Relaxed surfaces of AlCuS2 (I-42d)

Miller indices refer to the conventional cell with roughly a = 5.3 Å, c = 10.4 Å. A slab's termination, or an adsorbate's site, needn't be the most stable one. Unless it was free, the lattice is the bulk crystal's, which may come from another functional.

A (101) slab (6 Al, 6 Cu and 12 S atoms), relaxed in r2SCAN+rVV10 with the first 8 atoms held:
24
Lattice="5.2753 0 0 -2.6377 5.8546 0 0 0 27.6524" pbc="T T F"
Cu 0 2.29 11.78
S 3.925 0.529 12.368
Cu 2.638 4.623 12.957
S 1.319 2.848 13.573
Al 2.638 1.101 14.134
S -1.288 5.195 14.723
Al 0 3.434 15.312
S 3.956 1.688 15.873
S 3.62 2.833 7.381
Cu -0.088 4.145 7.922
Cu -0.293 1.571 8.604
S 1.421 5.307 8.893
Al 2.727 3.461 9.317
S 1.393 1.739 10.032
Al 0.001 5.79 10.609
S -1.328 4.059 11.159
Cu 2.625 5.755 16.526
S 1.277 3.981 17.089
Cu 2.726 2.285 17.733
S 1.401 0.468 18.227
Al 0.011 4.507 18.921
Al 4.871 0.881 19.437
S 3.936 2.855 19.588
S 1.316 5.154 20.574

A (110) slab (6 Al, 6 Cu and 12 S atoms), relaxed in r2SCAN+rVV10:
24
Lattice="6.4214 0 0 -2.0876 6.0726 0 0 0 23.5095" pbc="T T F"
S 0.03 2.232 6.712
S 2.152 5.285 7.116
Cu 6.209 0.246 7.629
Al 1.737 3.162 7.636
Cu -0.768 2.911 8.725
S 3.346 2.27 8.904
Al 3.253 0.015 8.952
S -0.941 5.243 9.035
S 0.052 2.208 10.805
Cu 2.211 3.038 10.752
S 2.218 5.336 10.832
Al -2.044 6.016 10.853
S 3.262 2.3 12.678
Al -1 2.98 12.657
S -0.992 5.244 12.705
Cu 3.255 0.001 12.758
S 0.103 2.207 14.475
Al 2.209 3.051 14.558
S 2.302 5.306 14.606
Cu -1.811 5.948 14.785
Al 2.781 0.126 15.874
Cu 5.165 3.282 15.88
S 3.196 2.249 16.394
S -1.014 5.269 16.798

A (102) slab (12 Al, 12 Cu and 24 S atoms), relaxed in r2SCAN+rVV10:
48
Lattice="5.2753 0 0 0 14.8524 0 0 0 23.4661" pbc="T T F"
S 1.282 3.709 6.71
S 1.242 0.002 6.935
S 1.427 7.377 6.871
S 1.33 11.047 7.124
Cu 2.267 1.888 7.567
Al 2.209 5.41 7.603
Cu 2.271 13.04 7.639
Al 2.256 9.186 7.823
Al 0.126 0.042 8.802
Cu 0.356 3.69 8.775
Cu 0.183 7.359 8.818
S 4.056 1.9 8.947
S 3.992 5.527 8.96
S 4.135 9.253 8.971
Al 0.041 11.242 8.952
S 4.038 13.049 8.986
Al 2.707 1.807 10.748
Cu 2.683 9.273 10.733
S 1.326 0.03 10.775
S 1.401 3.697 10.828
Al 2.747 5.501 10.848
S 1.416 7.341 10.783
S 1.326 11.114 10.817
Cu 2.647 13.006 10.807
S 3.964 1.83 12.649
Al 0.109 7.444 12.619
S 4.039 9.248 12.638
Cu 0.046 3.671 12.733
S 4.054 5.604 12.683
Al 0.069 11.137 12.718
S 3.964 12.914 12.691
Cu 0.009 14.791 12.659
Al 2.679 1.702 14.514
S 1.497 3.692 14.496
S 1.354 7.418 14.506
S 1.418 11.044 14.519
S 1.4 14.748 14.48
Cu 2.821 5.585 14.648
Cu 2.994 9.254 14.691
Al 2.763 12.902 14.664
Al 4.893 3.759 15.643
Cu 4.909 14.757 15.827
Al 4.846 7.535 15.863
Cu 4.905 11.056 15.899
S 3.967 1.897 16.342
S 3.879 12.942 16.531
S 4.065 5.568 16.595
S 3.92 9.235 16.756

A (211) slab (10 Al, 10 Cu and 20 S atoms), relaxed in r2SCAN+rVV10 with the first 16 atoms held:
40
Lattice="6.4214 0 0 -0.0794 9.843 0 0 0 25.3725" pbc="T T F"
Al 5.298 4.913 10.522
S 3.164 5.607 10.782
Al 4.254 1.396 11.097
S 2.12 2.074 11.399
Cu 3.131 7.723 11.673
S 0.971 8.433 11.987
Cu 2.088 4.206 12.248
S 6.349 4.933 12.522
Al 1.044 0.689 12.823
S 5.331 1.384 13.084
Al 6.342 7.016 13.399
S 4.208 7.693 13.7
Cu 5.298 3.499 13.974
S 3.138 4.21 14.289
Cu 4.175 9.826 14.549
S 2.095 0.71 14.823
S 2.945 7.134 7.294
S 1.94 3.592 7.534
Cu 4.913 6.675 7.944
S 0.922 0.14 8.253
Cu 3.752 3.076 8.483
Al 2.195 5.451 8.665
Al 2.568 8.822 8.714
Cu 1.335 2.169 9.226
S 0.116 6.288 9.238
S 5.452 2.783 9.746
Cu 0.097 8.553 9.823
S 4.228 9.162 10.195
Al 3.158 6.281 15.161
S 1.033 7.059 15.36
Al 2.133 2.785 15.752
S -0.005 3.498 16.041
Cu 6.014 5.68 16.338
Cu 1.265 9.093 16.502
S 5.361 9.726 16.598
Al 4.96 2.016 16.822
S 4.079 6.335 17.193
Al 3.659 8.516 17.52
S 3.169 2.795 17.691
S 1.982 9.146 18.605
